Relaxed structures: I41/amd Sn(110) on Fm-3m SrS(100)

8 cells of Sn(110) on 6 of SrS(100), with [1-10] along [011]; the film is strained by +3.2% and +0.3% in the plane and −1.2% along its normal. The learned potential PET-MAD placed the film on the substrate, for up to three pairs of terminations. DFT then relaxed up to 6 Å on each side of the interface, with the rest of the substrate held and the rest of the film rigid, and the same atoms of each slab alone.

The interface (S36Sn48Sr36), relaxed in r2SCAN+rVV10:
120
Lattice="8.5205 0 0 0 12.7808 0 0 0 43.2" pbc="T T F"
S 0.004 0.003 7.406
S 4.264 0.003 7.406
S 0.004 4.264 7.406
S 4.264 4.264 7.406
S 0.004 8.524 7.406
S 4.264 8.524 7.406
Sr 2.134 2.133 7.452
Sr 6.394 2.133 7.452
Sr 2.134 6.393 7.452
Sr 6.394 6.393 7.452
Sr 2.134 10.653 7.452
Sr 6.394 10.653 7.452
Sr 0.005 0.004 10.393
Sr 4.265 0.004 10.393
S 2.133 2.134 10.409
S 6.393 2.134 10.409
Sr 0.005 4.264 10.393
Sr 4.265 4.264 10.393
S 2.133 6.395 10.409
S 6.393 6.395 10.409
Sr 0.005 8.524 10.393
Sr 4.265 8.524 10.393
S 2.133 10.655 10.409
S 6.393 10.655 10.409
S 0 0 13.416
S 4.26 0 13.416
Sr 2.13 2.13 13.416
Sr 6.39 2.13 13.416
S 0 4.26 13.416
S 4.26 4.26 13.416
Sr 2.13 6.39 13.416
Sr 6.39 6.39 13.416
S 0 8.521 13.416
S 4.26 8.521 13.416
Sr 2.13 10.651 13.416
Sr 6.39 10.651 13.416
Sr 0 0 16.428
Sr 4.26 0 16.428
S 2.13 2.13 16.428
S 6.39 2.13 16.428
Sr 0 4.26 16.428
Sr 4.26 4.26 16.428
S 2.13 6.39 16.428
S 6.39 6.39 16.428
Sr 0 8.521 16.428
Sr 4.26 8.521 16.428
S 2.13 10.651 16.428
S 6.39 10.651 16.428
Sr 2.161 2.132 19.431
Sr 6.425 2.136 19.433
S 0.028 4.263 19.43
S 4.295 4.262 19.434
Sr 2.162 6.391 19.435
Sr 6.425 6.388 19.436
S 4.286 8.527 19.445
Sr 2.166 10.653 19.444
Sr 6.424 10.652 19.436
S 0.041 12.771 19.449
S 4.285 12.776 19.439
S 0.039 8.532 19.453
Sr 0.035 0.033 22.43
Sr 4.364 0.038 22.405
S 2.176 2.115 22.406
S 6.446 2.155 22.433
Sr 0.087 4.262 22.405
Sr 4.3 4.257 22.416
S 2.18 6.409 22.409
Sr 0.043 8.496 22.437
Sr 4.352 8.499 22.416
S 6.437 10.653 22.405
S 6.444 6.37 22.455
S 2.204 10.657 22.614
Sn 3.229 10.849 25.306
Sn 7.733 6.11 25.52
Sn 7.729 2.865 25.623
Sn 3.487 1.258 25.67
Sn 3.504 4.428 25.832
Sn 3.483 7.696 25.767
Sn 7.732 9.258 25.777
Sn 7.735 12.454 25.832
Sn 5.505 6.272 27.543
Sn 1.204 1.493 27.571
Sn 5.49 3.037 27.6
Sn 1.14 4.672 27.578
Sn 1.16 7.815 27.602
Sn 5.387 9.533 27.562
Sn 1.206 11.023 27.566
Sn 5.379 12.63 27.591
Sn 7.499 0.797 29.752
Sn 3.298 2.428 29.815
Sn 7.542 4.013 29.796
Sn 3.274 5.614 29.783
Sn 7.55 7.209 29.816
Sn 3.277 8.809 29.781
Sn 7.537 10.382 29.799
Sn 3.292 12.01 29.804
Sn 5.396 1.542 31.804
Sn 1.136 3.14 31.804
Sn 5.396 4.737 31.804
Sn 1.136 6.335 31.804
Sn 5.396 7.933 31.804
Sn 1.136 9.53 31.804
Sn 5.396 11.128 31.804
Sn 1.136 12.725 31.804
Sn 3.271 0.726 33.905
Sn 7.531 2.323 33.905
Sn 3.271 3.921 33.905
Sn 7.531 5.519 33.905
Sn 3.271 7.116 33.905
Sn 7.531 8.714 33.905
Sn 3.271 10.311 33.905
Sn 7.531 11.909 33.905
Sn 1.147 1.549 35.835
Sn 5.407 3.147 35.835
Sn 1.147 4.744 35.835
Sn 5.407 6.342 35.835
Sn 1.147 7.94 35.835
Sn 5.407 9.537 35.835
Sn 1.147 11.135 35.835
Sn 5.407 12.732 35.835

The strained slab of I41/amd Sn(110) alone (Sn48), relaxed in r2SCAN+rVV10:
48
Lattice="8.5205 0 0 0 12.7808 0 0 0 24" pbc="T T F"
Sn 3.572 1.275 6.861
Sn 7.832 2.873 6.864
Sn 3.572 4.47 6.861
Sn 7.833 6.068 6.862
Sn 3.571 7.665 6.861
Sn 7.831 9.264 6.864
Sn 3.572 10.86 6.86
Sn 7.832 12.459 6.863
Sn 1.226 1.386 8.728
Sn 5.484 2.981 8.728
Sn 1.226 4.581 8.728
Sn 5.485 6.176 8.727
Sn 1.225 7.776 8.728
Sn 5.483 9.372 8.728
Sn 1.227 10.971 8.728
Sn 5.484 12.567 8.728
Sn 7.655 0.968 11.006
Sn 3.394 2.562 11.005
Sn 7.655 4.163 11.006
Sn 3.394 5.758 11.005
Sn 7.655 7.358 11.006
Sn 3.394 8.953 11.006
Sn 7.655 10.553 11.006
Sn 3.394 12.148 11.005
Sn 5.383 1.388 12.998
Sn 1.123 2.985 12.998
Sn 5.383 4.583 12.998
Sn 1.123 6.181 12.998
Sn 5.383 7.778 12.998
Sn 1.123 9.376 12.998
Sn 5.383 10.973 12.998
Sn 1.123 12.571 12.998
Sn 3.257 0.571 15.099
Sn 7.517 2.169 15.099
Sn 3.257 3.767 15.099
Sn 7.517 5.364 15.099
Sn 3.257 6.962 15.099
Sn 7.517 8.559 15.099
Sn 3.257 10.157 15.099
Sn 7.517 11.755 15.099
Sn 1.133 1.395 17.029
Sn 5.394 2.993 17.029
Sn 1.133 4.59 17.029
Sn 5.394 6.188 17.029
Sn 1.133 7.785 17.029
Sn 5.394 9.383 17.029
Sn 1.133 10.98 17.029
Sn 5.394 12.578 17.029
